Relaxed structures: Fm-3m SrO(100) on Pbam Bi2Al4O9(001)

9 cells of SrO(100) on 2 of Bi2Al4O9(001), with [01-1] along [110]; the film is strained by +4.9% and −0.4% in the plane and −0.9% along its normal. The learned potential PET-MAD placed the film on the substrate, for up to three pairs of terminations. DFT then relaxed up to 6 Å on each side of the interface, with the rest of the substrate held and the rest of the film rigid, and the same atoms of each slab alone.

The interface (64 Al, 32 Bi, 207 O and 63 Sr atoms), relaxed in r2SCAN+rVV10:
366
Lattice="7.6954 8.1016 0 -7.6954 8.1016 0 0 0 53.76" pbc="T T F"
O -2.801 3.66 6.75
O -1.048 7.711 6.75
O 6.647 7.711 6.75
O -2.801 11.762 6.75
Bi -1.02 5.645 6.875
Bi -2.824 9.696 6.871
Bi 4.872 9.696 6.871
Bi -1.02 13.747 6.875
O 0.592 6.307 8.139
O -4.436 10.352 8.139
O 3.259 10.352 8.139
O 0.592 14.409 8.139
O -1.129 1.714 8.173
O -2.718 5.763 8.172
O 4.977 5.763 8.172
O -1.129 9.815 8.173
Al -3.604 4.074 8.312
Al -0.246 8.127 8.313
Al 7.449 8.127 8.313
Al -3.604 12.175 8.312
O 2.845 4.769 9.443
O -6.695 8.822 9.445
O 1 8.822 9.445
O 2.844 12.871 9.443
Al 1.171 5.353 9.533
Al -5.018 9.399 9.533
Al 2.677 9.399 9.533
Al 1.171 13.455 9.533
Al -1.063 2.748 9.64
Al -2.785 6.797 9.64
Al 4.911 6.797 9.64
Al -1.063 10.85 9.64
O -2.671 3.432 9.709
O -1.179 7.486 9.709
O 6.516 7.486 9.709
O -2.671 11.534 9.709
O 0.109 4.003 9.777
O -3.964 8.045 9.782
O 3.732 8.045 9.782
O 0.109 12.104 9.777
O 1.028 6.472 10.937
O -4.878 10.522 10.936
O 2.818 10.522 10.936
O 1.028 14.574 10.937
Al 0.004 0.007 10.97
O -0.928 1.679 11.049
Al -3.853 4.057 10.969
Al 3.842 4.057 10.969
O -2.919 5.726 11.049
O 4.777 5.726 11.049
Al 0.004 8.109 10.97
O -0.928 9.78 11.049
Bi 1.285 2.713 12.424
O -2.746 3.497 12.424
O 2.746 4.605 12.424
Bi -1.285 5.388 12.424
Bi -5.132 6.764 12.424
Bi 2.563 6.764 12.424
O -1.102 7.547 12.424
O 6.594 7.547 12.424
O -6.594 8.656 12.424
O 1.102 8.656 12.424
Bi -2.563 9.439 12.424
Bi 5.132 9.439 12.424
Bi 1.285 10.815 12.424
O -2.746 11.598 12.424
O 2.746 12.707 12.424
Bi -1.285 13.49 12.424
O -0.974 1.67 13.845
O -2.874 5.721 13.845
O 4.821 5.721 13.845
O 0.974 6.432 13.845
O -0.974 9.771 13.845
O -4.821 10.482 13.845
O 2.874 10.482 13.845
O 0.974 14.533 13.845
Al 0 0 13.901
Al -3.848 4.051 13.901
Al 3.848 4.051 13.901
Al 0 8.102 13.901
Al -1.145 2.737 15.262
O -2.79 3.345 15.262
O 0 4.051 15.262
O 2.79 4.757 15.262
Al 1.145 5.364 15.262
Al -2.703 6.788 15.262
Al 4.992 6.788 15.262
O -1.057 7.396 15.262
O 6.638 7.396 15.262
O -3.848 8.102 15.262
O 3.848 8.102 15.262
O -6.638 8.807 15.262
O 1.058 8.807 15.262
Al -4.992 9.415 15.262
Al 2.703 9.415 15.262
Al -1.145 10.839 15.262
O -2.79 11.447 15.262
O 0 12.152 15.262
O 2.79 12.858 15.262
Al 1.145 13.466 15.262
Al 0 0 16.623
Al -3.848 4.051 16.623
Al 3.848 4.051 16.623
Al 0 8.102 16.623
O -0.974 1.67 16.68
O -2.874 5.721 16.68
O 4.821 5.721 16.68
O 0.974 6.432 16.68
O -0.974 9.771 16.68
O -4.821 10.482 16.68
O 2.874 10.482 16.68
O 0.974 14.533 16.68
Bi 1.285 2.713 18.101
O -2.746 3.497 18.101
O 2.746 4.605 18.101
Bi -1.285 5.388 18.101
Bi -5.132 6.764 18.101
Bi 2.563 6.764 18.101
O -1.102 7.547 18.101
O 6.594 7.547 18.101
O -6.594 8.656 18.101
O 1.102 8.656 18.101
Bi -2.563 9.439 18.101
Bi 5.132 9.439 18.101
Bi 1.285 10.815 18.101
O -2.746 11.598 18.101
O 2.746 12.707 18.101
Bi -1.285 13.49 18.101
O -0.974 1.67 19.522
O -2.874 5.721 19.522
O 4.821 5.721 19.522
O 0.974 6.432 19.522
O -0.974 9.771 19.522
O -4.821 10.482 19.522
O 2.874 10.482 19.522
O 0.974 14.533 19.522
Al 0 0 19.578
Al -3.848 4.051 19.578
Al 3.848 4.051 19.578
Al 0 8.102 19.578
Al -1.145 2.737 20.939
O -2.79 3.345 20.939
O 0 4.051 20.939
O 2.79 4.757 20.939
Al 1.145 5.364 20.939
Al -2.703 6.788 20.939
Al 4.992 6.788 20.939
O -1.057 7.396 20.939
O 6.638 7.396 20.939
O -3.848 8.102 20.939
O 3.848 8.102 20.939
O -6.638 8.807 20.939
O 1.058 8.807 20.939
Al -4.992 9.415 20.939
Al 2.703 9.415 20.939
Al -1.145 10.839 20.939
O -2.79 11.447 20.939
O 0 12.152 20.939
O 2.79 12.858 20.939
Al 1.145 13.466 20.939
Al 0 0 22.3
Al -3.848 4.051 22.3
Al 3.848 4.051 22.3
Al 0 8.102 22.3
O -0.974 1.67 22.356
O -2.874 5.721 22.356
O 4.821 5.721 22.356
O 0.974 6.432 22.356
O -0.974 9.771 22.356
O -4.821 10.482 22.356
O 2.874 10.482 22.356
O 0.974 14.533 22.356
Bi -1.265 5.38 23.748
Bi 5.088 9.419 23.725
Bi 1.322 2.7 23.811
O -2.737 3.499 23.775
O 2.763 4.588 23.791
Bi 2.555 6.747 23.805
Bi -5.163 6.77 23.785
O -1.083 7.54 23.8
O 6.554 7.531 23.763
O -6.619 8.654 23.757
O 1.108 8.659 23.775
Bi -2.536 9.425 23.791
Bi 1.302 10.809 23.81
O -2.727 11.576 23.791
O 2.752 12.727 23.752
Bi -1.286 13.461 23.781
O -1.072 1.623 25.194
Al -3.842 4.094 25.206
O -2.802 5.746 25.216
O 0.958 6.413 25.216
Al 7.641 8.096 25.195
O -4.742 10.412 25.19
O 2.921 10.517 25.191
O 0.901 14.531 25.151
O 4.858 5.643 25.258
Al 0.032 8.104 25.269
O -1.005 9.722 25.283
Al -3.817 12.116 25.269
O 3.932 8.116 26.411
O -0.056 4.007 26.509
O -6.624 8.808 26.493
O 1.222 8.781 26.539
O -0.043 12.129 26.49
O 2.704 12.897 26.496
Al -1.243 2.734 26.566
O -2.831 3.444 26.638
O 2.685 4.624 26.576
Al 1.066 5.325 26.627
Al -4.963 9.389 26.637
Al 2.852 9.443 26.613
Al 1.039 13.467 26.574
Al -2.593 6.782 26.663
Al 4.981 6.753 26.662
O -0.958 7.427 26.746
O 6.639 7.359 26.659
O -3.907 7.981 26.721
O -2.808 11.38 26.745
Al -1.127 10.778 26.758
Al -7.623 8.118 27.822
Al 3.649 3.868 27.925
Al -3.972 4.202 27.856
O -0.971 1.711 27.998
Al 0.266 8.2 27.953
O 1.037 14.591 27.978
O -3.015 5.798 28.067
O 4.541 5.776 28.077
O 1.03 6.335 28.126
O -4.951 10.36 28.099
O 3.01 10.541 28.071
O -0.656 9.805 28.165
Bi -4.784 6.885 28.94
Bi 0.585 2.619 29.152
Bi 2.853 6.407 29.311
Bi 1.332 10.748 29.343
O -6.939 8.625 29.402
O 1.328 8.613 29.394
O 2.798 12.839 29.355
O 3.063 4.323 29.558
O -0.147 2.697 31.364
O 2.192 10.708 31.537
Sr 7.54 7.965 31.608
Sr 4.888 10.78 31.582
Sr 2.52 3.016 31.681
Sr 4.962 5.491 31.73
Sr -0.344 5.599 31.683
O 2.234 5.677 31.814
O -5.308 7.708 31.824
Sr -2.865 8.118 31.813
O 4.896 8.079 31.807
Sr 2.168 8.211 31.823
Sr 2.309 13.346 31.802
O -2.769 5.264 31.887
Sr -0.499 10.769 31.911
O -0.301 13.404 31.898
O -0.402 8.09 31.987
O -2.864 10.732 31.966
Sr -0.244 2.714 34.216
O 2.27 2.78 34.213
Sr 4.889 8.138 34.24
O 7.46 8.161 34.246
O 4.866 10.777 34.158
Sr -2.833 5.367 34.282
O -0.262 5.367 34.25
O 4.848 5.409 34.256
Sr 2.283 5.485 34.285
Sr -5.405 8.088 34.254
O -2.873 8.114 34.313
O 2.275 8.184 34.327
O -0.273 10.805 34.32
Sr 2.291 10.796 34.321
O 2.291 13.39 34.332
Sr -0.266 13.522 34.316
Sr -0.313 8.098 34.361
Sr -2.886 10.832 34.368
O -0.275 2.711 36.838
Sr 2.29 2.711 36.838
O -2.841 5.411 36.838
Sr -0.275 5.411 36.838
O 2.29 5.411 36.838
Sr 4.855 5.411 36.838
O -5.406 8.112 36.838
Sr -2.841 8.112 36.838
O -0.275 8.112 36.838
Sr 2.29 8.112 36.838
O 4.855 8.112 36.838
Sr 7.42 8.112 36.838
O -2.841 10.812 36.838
Sr -0.275 10.812 36.838
O 2.29 10.812 36.838
Sr 4.855 10.812 36.838
O -0.275 13.513 36.838
Sr 2.29 13.513 36.838
Sr -0.275 2.711 39.39
O 2.29 2.711 39.39
Sr -2.841 5.411 39.39
O -0.275 5.411 39.39
Sr 2.29 5.411 39.39
O 4.855 5.411 39.39
Sr -5.406 8.112 39.39
O -2.841 8.112 39.39
Sr -0.275 8.112 39.39
O 2.29 8.112 39.39
Sr 4.855 8.112 39.39
O 7.42 8.112 39.39
Sr -2.841 10.812 39.39
O -0.275 10.812 39.39
Sr 2.29 10.812 39.39
O 4.855 10.812 39.39
Sr -0.275 13.513 39.39
O 2.29 13.513 39.39
O -0.275 2.711 41.942
Sr 2.29 2.711 41.942
O -2.841 5.411 41.942
Sr -0.275 5.411 41.942
O 2.29 5.411 41.942
Sr 4.855 5.411 41.942
O -5.406 8.112 41.942
Sr -2.841 8.112 41.942
O -0.275 8.112 41.942
Sr 2.29 8.112 41.942
O 4.855 8.112 41.942
Sr 7.42 8.112 41.942
O -2.841 10.812 41.942
Sr -0.275 10.812 41.942
O 2.29 10.812 41.942
Sr 4.855 10.812 41.942
O -0.275 13.513 41.942
Sr 2.29 13.513 41.942
Sr -0.275 2.715 44.496
O 2.288 2.705 44.499
Sr -2.84 5.415 44.496
O -0.278 5.406 44.499
Sr 2.29 5.415 44.496
O 4.853 5.406 44.499
Sr -5.406 8.116 44.496
O -2.843 8.106 44.499
Sr -0.275 8.116 44.496
O 2.288 8.106 44.499
Sr 4.855 8.116 44.496
O 7.418 8.106 44.499
Sr -2.84 10.816 44.496
O -0.278 10.807 44.499
Sr 2.29 10.816 44.496
O 4.853 10.807 44.499
Sr -0.275 13.517 44.496
O 2.288 13.507 44.499
O -0.277 2.698 46.952
Sr 2.288 2.71 47.012
O -2.842 5.398 46.952
Sr -0.277 5.41 47.012
O 2.288 5.398 46.952
Sr 4.853 5.41 47.012
O -5.407 8.099 46.952
Sr -2.842 8.111 47.012
O -0.277 8.099 46.952
Sr 2.288 8.111 47.012
O 4.853 8.099 46.952
Sr 7.418 8.111 47.012
O -2.842 10.799 46.952
Sr -0.277 10.812 47.012
O 2.288 10.799 46.952
Sr 4.853 10.812 47.012
O -0.277 13.5 46.952
Sr 2.288 13.512 47.012

The strained slab of Fm-3m SrO(100) alone (63 O and 63 Sr atoms), relaxed in r2SCAN+rVV10:
126
Lattice="7.6954 8.1016 0 -7.6954 8.1016 0 0 0 28.8" pbc="T T F"
O -0.274 2.705 6.845
Sr 2.293 2.729 6.793
O -2.839 5.404 6.845
Sr -0.273 5.429 6.793
O 2.292 5.405 6.845
Sr 4.856 5.429 6.793
O -5.404 8.105 6.846
Sr -2.837 8.13 6.793
O -0.274 8.105 6.846
Sr 2.292 8.13 6.793
O 4.856 8.105 6.845
Sr 7.421 8.131 6.793
O -2.839 10.807 6.845
Sr -0.273 10.833 6.793
O 2.291 10.806 6.846
Sr 4.856 10.832 6.793
O -0.274 13.506 6.846
Sr 2.292 13.532 6.793
Sr -0.274 2.726 9.304
O 2.292 2.722 9.279
Sr -2.839 5.426 9.304
O -0.273 5.423 9.279
Sr 2.292 5.426 9.304
O 4.857 5.423 9.279
Sr -5.404 8.127 9.303
O -2.838 8.123 9.279
Sr -0.273 8.127 9.304
O 2.292 8.123 9.279
Sr 4.857 8.127 9.304
O 7.422 8.123 9.279
Sr -2.838 10.828 9.304
O -0.273 10.824 9.279
Sr 2.292 10.827 9.303
O 4.857 10.824 9.279
Sr -0.273 13.528 9.304
O 2.292 13.525 9.279
O -0.273 2.725 11.85
Sr 2.293 2.725 11.85
O -2.838 5.426 11.85
Sr -0.273 5.426 11.85
O 2.292 5.426 11.85
Sr 4.858 5.426 11.85
O -5.403 8.127 11.85
Sr -2.838 8.127 11.85
O -0.273 8.127 11.85
Sr 2.293 8.127 11.85
O 4.858 8.127 11.85
Sr 7.423 8.127 11.85
O -2.838 10.827 11.85
Sr -0.273 10.827 11.85
O 2.293 10.827 11.85
Sr 4.858 10.827 11.85
O -0.273 13.528 11.85
Sr 2.292 13.528 11.85
Sr -0.273 2.725 14.402
O 2.293 2.725 14.402
Sr -2.838 5.426 14.402
O -0.273 5.426 14.402
Sr 2.292 5.426 14.402
O 4.858 5.426 14.402
Sr -5.403 8.127 14.402
O -2.838 8.127 14.402
Sr -0.273 8.127 14.402
O 2.293 8.127 14.402
Sr 4.858 8.127 14.402
O 7.423 8.127 14.402
Sr -2.838 10.827 14.402
O -0.273 10.827 14.402
Sr 2.293 10.827 14.402
O 4.858 10.827 14.402
Sr -0.273 13.528 14.402
O 2.292 13.528 14.402
O -0.273 2.725 16.953
Sr 2.293 2.725 16.953
O -2.838 5.426 16.953
Sr -0.273 5.426 16.953
O 2.292 5.426 16.953
Sr 4.858 5.426 16.953
O -5.403 8.127 16.953
Sr -2.838 8.127 16.953
O -0.273 8.127 16.953
Sr 2.293 8.127 16.953
O 4.858 8.127 16.953
Sr 7.423 8.127 16.953
O -2.838 10.827 16.953
Sr -0.273 10.827 16.953
O 2.293 10.827 16.953
Sr 4.858 10.827 16.953
O -0.273 13.528 16.953
Sr 2.292 13.528 16.953
Sr -0.273 2.729 19.507
O 2.29 2.72 19.511
Sr -2.838 5.43 19.507
O -0.275 5.42 19.511
Sr 2.293 5.43 19.507
O 4.855 5.42 19.511
Sr -5.403 8.13 19.507
O -2.84 8.121 19.511
Sr -0.273 8.13 19.507
O 2.29 8.121 19.511
Sr 4.858 8.13 19.507
O 7.421 8.121 19.511
Sr -2.838 10.831 19.507
O -0.275 10.821 19.511
Sr 2.293 10.831 19.507
O 4.855 10.821 19.511
Sr -0.273 13.531 19.507
O 2.29 13.522 19.511
O -0.274 2.712 21.964
Sr 2.291 2.725 22.024
O -2.84 5.413 21.964
Sr -0.274 5.425 22.024
O 2.291 5.413 21.964
Sr 4.856 5.425 22.024
O -5.405 8.113 21.964
Sr -2.839 8.126 22.024
O -0.274 8.113 21.964
Sr 2.291 8.126 22.024
O 4.856 8.113 21.964
Sr 7.421 8.126 22.024
O -2.84 10.814 21.964
Sr -0.274 10.826 22.024
O 2.291 10.814 21.964
Sr 4.856 10.826 22.024
O -0.274 13.514 21.964
Sr 2.291 13.527 22.024
